Relaxed structures from a DFT study of Al on Si's site next to a vacancy of Si in Si (Fd-3m)

They can include metastable forms, forms that only their symmetry keeps from distorting, and reference structures, such as a clean host or a free molecule. Many lattices were held, and may come from another functional. Learned potentials proposed many of the starting structures, and made any amorphous part.

A supercell with the defect (1 Al and 214 Si atoms, charge +1), relaxed in r2SCAN:
215
Lattice="16.3327 0 0 0 0 16.3327 0 -16.3327 0" pbc="T T T"
Si 0.676 -15.656 0.675
Si 6.101 -15.656 0.657
Si 11.57 -15.653 0.679
Si 3.388 -12.944 0.66
Si 8.837 -12.934 0.675
Si 14.292 -12.929 0.679
Si 0.677 -10.232 0.658
Si 6.118 -10.215 0.675
Si 11.567 -10.206 0.678
Si 3.399 -7.496 0.674
Si 8.847 -7.486 0.678
Si 14.294 -7.48 0.68
Si 0.679 -4.763 0.679
Si 6.127 -4.765 0.677
Si 11.573 -4.76 0.683
Si 3.403 -2.04 0.678
Si 8.853 -2.039 0.68
Si 14.292 -2.04 0.682
Si 4.754 -14.296 2.031
Si 10.203 -14.291 2.038
Si 15.652 -14.292 2.04
Si 2.037 -11.579 2.031
Si 7.481 -11.572 2.041
Si 12.929 -11.564 2.043
Si 4.76 -8.852 2.041
Si 15.651 -8.851 2.034
Si 10.208 -8.844 2.043
Si 2.041 -6.129 2.038
Si 7.489 -6.124 2.043
Si 12.936 -6.117 2.047
Si 4.769 -3.403 2.043
Si 10.215 -3.397 2.047
Si 15.655 -3.4 2.043
Si 2.04 -0.68 2.04
Si 7.482 -0.681 2.034
Si 12.932 -0.677 2.043
Si 3.401 -15.655 3.401
Si 8.853 -15.651 3.412
Si 14.293 -15.651 3.404
Si 0.678 -12.932 3.401
Si 6.117 -12.937 3.398
Si 11.565 -12.929 3.401
Si 3.396 -10.215 3.398
Si 8.844 -10.208 3.4
Si 14.292 -10.203 3.406
Si 0.682 -7.48 3.412
Si 6.125 -7.489 3.399
Si 11.571 -7.481 3.402
Si 3.404 -4.769 3.401
Si 8.852 -4.761 3.402
Si 14.296 -4.754 3.414
Si 0.681 -2.04 3.404
Si 6.13 -2.041 3.406
Si 11.579 -2.037 3.414
Si 2.04 -14.292 4.761
Si 7.48 -14.293 4.765
Si 12.931 -14.291 4.765
Si 4.76 -11.573 4.763
Si 10.206 -11.567 4.766
Si 15.653 -11.569 4.764
Si 2.039 -8.853 4.765
Si 7.486 -8.847 4.766
Si 12.933 -8.836 4.768
Si 4.766 -6.127 4.766
Si 10.214 -6.118 4.768
Si 15.657 -6.098 4.788
Si 2.042 -3.402 4.765
Si 7.497 -3.399 4.768
Si 12.946 -3.386 4.785
Si 4.764 -0.68 4.764
Si 10.234 -0.676 4.788
Si 15.657 -0.676 4.769
Si 0.683 -15.651 6.128
Si 6.122 -15.658 6.13
Si 3.397 -12.936 6.127
Si 8.843 -12.931 6.125
Si 14.28 -12.924 6.119
Si 0.675 -10.211 6.131
Si 6.122 -10.211 6.124
Si 11.567 -10.2 6.123
Si 3.402 -7.49 6.125
Si 8.85 -7.483 6.123
Si 14.294 -7.471 6.135
Si 6.134 -4.766 6.123
Si 11.578 -4.754 6.132
Si 3.409 -2.053 6.118
Si 8.862 -2.038 6.135
Si 11.611 -15.646 6.167
Si 0.687 -4.721 6.168
Si 14.311 -2.023 6.156
Si 4.761 -14.288 7.488
Si 10.21 -14.292 7.489
Si 15.648 -14.288 7.487
Si 2.045 -11.572 7.488
Si 7.481 -11.569 7.49
Si 12.929 -11.564 7.486
Si 4.763 -8.851 7.491
Si 10.212 -8.837 7.491
Si 15.653 -8.842 7.488
Si 2.041 -6.123 7.489
Si 7.496 -6.121 7.491
Si 12.945 -6.099 7.502
Si 4.769 -3.404 7.485
Si 10.233 -3.388 7.502
Si 2.045 -0.687 7.486
Si 7.491 -0.68 7.487
Si 15.68 -3.316 7.573
Si 13.016 -0.654 7.572
Si 3.397 -15.675 8.837
Si 0.659 -12.937 8.839
Si 11.561 -12.922 8.837
Si 8.845 -10.204 8.844
Si 14.288 -10.201 8.845
Si 6.129 -7.488 8.844
Si 3.411 -4.772 8.837
Si 8.862 -4.756 8.85
Si 6.132 -2.046 8.844
Si 8.849 -15.652 8.851
Si 6.115 -12.937 8.851
Si 3.396 -10.217 8.851
Si 0.681 -7.483 8.851
Si 11.578 -7.471 8.85
Si 14.312 -4.729 8.866
Si 11.603 -2.021 8.866
Si 14.405 -15.628 8.972
Si 0.704 -1.926 8.972
Si 1.91 -14.425 10.176
Si 7.482 -14.295 10.207
Si 12.928 -14.276 10.213
Si 4.711 -11.622 10.206
Si 10.204 -11.566 10.213
Si 15.641 -11.568 10.204
Si 2.038 -8.851 10.207
Si 7.476 -8.857 10.215
Si 12.932 -8.84 10.209
Si 4.766 -6.129 10.212
Si 10.238 -6.095 10.216
Si 15.658 -6.117 10.212
Si 2.055 -3.405 10.211
Si 7.493 -3.402 10.208
Si 13.026 -3.307 10.238
Si 4.765 -0.691 10.203
Si 10.216 -0.675 10.212
Al 16.308 -0.025 10.864
Si 3.304 -13.029 11.542
Si 6.117 -15.658 11.563
Si 11.57 -15.641 11.573
Si 8.84 -12.93 11.567
Si 14.281 -12.929 11.564
Si 0.674 -10.216 11.563
Si 6.092 -10.241 11.56
Si 11.568 -10.204 11.563
Si 3.402 -7.493 11.567
Si 8.854 -7.479 11.561
Si 14.295 -7.481 11.569
Si 0.691 -4.763 11.572
Si 6.129 -4.765 11.562
Si 11.619 -4.714 11.571
Si 3.405 -2.053 11.562
Si 8.851 -2.038 11.569
Si 14.422 -1.91 11.601
Si 15.636 -14.408 12.802
Si 1.926 -0.698 12.803
Si 4.73 -14.312 12.91
Si 10.201 -14.287 12.93
Si 2.02 -11.603 12.91
Si 7.47 -11.578 12.925
Si 12.925 -11.561 12.939
Si 4.755 -8.863 12.925
Si 10.204 -8.846 12.933
Si 15.653 -8.849 12.925
Si 2.046 -6.132 12.93
Si 7.487 -6.128 12.933
Si 12.936 -6.117 12.927
Si 4.771 -3.408 12.939
Si 10.216 -3.397 12.927
Si 15.671 -3.397 12.938
Si 7.484 -0.68 12.925
Si 12.936 -0.661 12.939
Si 3.318 -15.678 14.206
Si 0.653 -13.016 14.206
Si 8.842 -15.652 14.288
Si 14.289 -15.648 14.287
Si 6.099 -12.945 14.274
Si 11.565 -12.929 14.289
Si 3.388 -10.234 14.274
Si 8.837 -10.213 14.284
Si 14.293 -10.208 14.288
Si 0.68 -7.49 14.288
Si 6.12 -7.496 14.284
Si 11.569 -7.482 14.288
Si 3.404 -4.767 14.288
Si 8.851 -4.764 14.288
Si 14.288 -4.762 14.289
Si 0.683 -2.043 14.287
Si 6.124 -2.039 14.288
Si 11.571 -2.045 14.289
Si 2.024 -14.308 15.622
Si 7.471 -14.294 15.64
Si 4.755 -11.578 15.644
Si 15.646 -11.608 15.611
Si 2.038 -8.861 15.64
Si 15.657 -6.122 15.646
Si 4.725 -0.686 15.611
Si 10.211 -0.675 15.647
Si 15.65 -0.682 15.648
Si 12.926 -14.278 15.657
Si 10.2 -11.568 15.652
Si 7.483 -8.85 15.652
Si 12.932 -8.842 15.653
Si 4.765 -6.132 15.652
Si 10.211 -6.122 15.654
Si 2.054 -3.406 15.656
Si 7.49 -3.4 15.653
Si 12.935 -3.398 15.65
